Relaxed point defects in CuAu2 (I4/mmm)

Each is one defect in a periodic cell, named by the atoms that it adds and removes. Nearby atoms may have rearranged, and its site needn't be the most stable one. Unless it was free, the lattice is the bulk crystal's, which may come from another functional.

One Cu vacancy (Au32Cu15), relaxed in r2SCAN:
47
Lattice="7.1319 -1.4264 -5.7389 1.4264 7.1319 -5.7389 4.2791 7.1319 5.7389" pbc="T T T"
Au 8.56 5.701 -7.568
Au 5.711 5.699 -7.547
Au 8.554 8.54 -7.53
Cu 7.142 1.476 -5.745
Cu 4.298 4.276 -5.745
Cu 7.143 4.292 -5.747
Cu 4.335 7.124 -5.746
Cu 7.142 7.107 -5.748
Cu 9.983 7.113 -5.737
Cu 9.978 9.959 -5.736
Au 2.83 5.731 -4.052
Au 5.731 -0.026 -4.05
Au 5.709 2.842 -3.962
Au 2.853 2.865 -3.963
Au 8.566 2.852 -3.963
Au 5.705 5.699 -3.958
Au 2.835 8.538 -4.048
Au 8.553 8.547 -3.968
Au 5.7 8.566 -3.971
Au 8.56 11.406 -3.965
Au 11.429 11.429 -4.043
Au 8.568 5.698 -3.943
Au 11.404 8.549 -3.938
Au 4.277 1.431 -1.774
Au 1.433 4.288 -1.801
Au 4.285 4.291 -1.771
Au 7.137 4.272 -1.767
Au 4.27 7.139 -1.796
Au 7.132 7.138 -1.781
Au 4.271 9.985 -1.776
Au 7.129 9.996 -1.777
Au 9.984 9.973 -1.776
Au 1.409 1.408 -1.696
Au 10.003 4.3 -1.691
Au 10.007 7.106 -1.687
Au 7.106 12.863 -1.689
Cu 2.859 2.878 -0.003
Cu 5.706 2.853 0
Cu 2.855 5.725 -0.002
Cu 5.695 5.73 0.009
Cu 8.503 5.713 0.007
Cu 5.694 8.546 0.008
Cu 8.54 8.562 0.006
Cu 5.695 11.362 0.006
Au 4.284 4.297 1.791
Au 4.278 7.136 1.829
Au 7.126 7.139 1.808

One Au vacancy (Au31Cu16), relaxed in r2SCAN:
47
Lattice="7.1319 -1.4264 -5.7389 1.4264 7.1319 -5.7389 4.2791 7.1319 5.7389" pbc="T T T"
Au 5.786 5.704 -7.521
Au 8.554 8.469 -7.523
Cu 7.162 4.316 -5.754
Cu 7.169 7.088 -5.761
Cu 9.944 7.094 -5.759
Cu 7.147 9.965 -5.755
Cu 7.149 1.432 -5.741
Cu 4.295 4.297 -5.748
Cu 1.435 7.132 -5.73
Cu 4.276 7.112 -5.745
Cu 9.967 9.968 -5.75
Au 5.704 2.845 -3.961
Au 2.852 2.86 -3.973
Au 8.555 2.851 -3.97
Au 5.703 5.711 -3.97
Au 8.555 5.703 -3.971
Au 5.694 8.557 -3.976
Au 8.555 8.552 -3.974
Au 11.416 8.569 -3.967
Au 8.562 11.413 -3.979
Au 5.726 -0.018 -3.938
Au 2.838 5.724 -3.928
Au 2.842 8.543 -3.942
Au 11.426 11.426 -3.941
Au 1.434 1.429 -1.779
Au 4.289 1.412 -1.756
Au 4.265 4.289 -1.765
Au 7.124 4.277 -1.77
Au 9.978 4.273 -1.771
Au 1.427 4.367 -1.773
Au 4.196 7.135 -1.779
Au 7.133 7.139 -1.773
Au 9.995 7.138 -1.768
Au 4.261 9.972 -1.763
Au 7.132 9.986 -1.769
Au 10.003 9.998 -1.763
Au 7.132 12.832 -1.784
Cu 2.833 2.867 -0.016
Cu 2.815 5.745 -0.02
Cu 5.692 5.722 -0.014
Cu 8.568 5.704 0.002
Cu 5.691 8.546 -0.008
Cu 8.563 8.561 0
Cu 5.71 11.425 0.004
Au 4.281 4.27 1.757
Au 4.273 7.134 1.762
Au 7.137 7.13 1.769
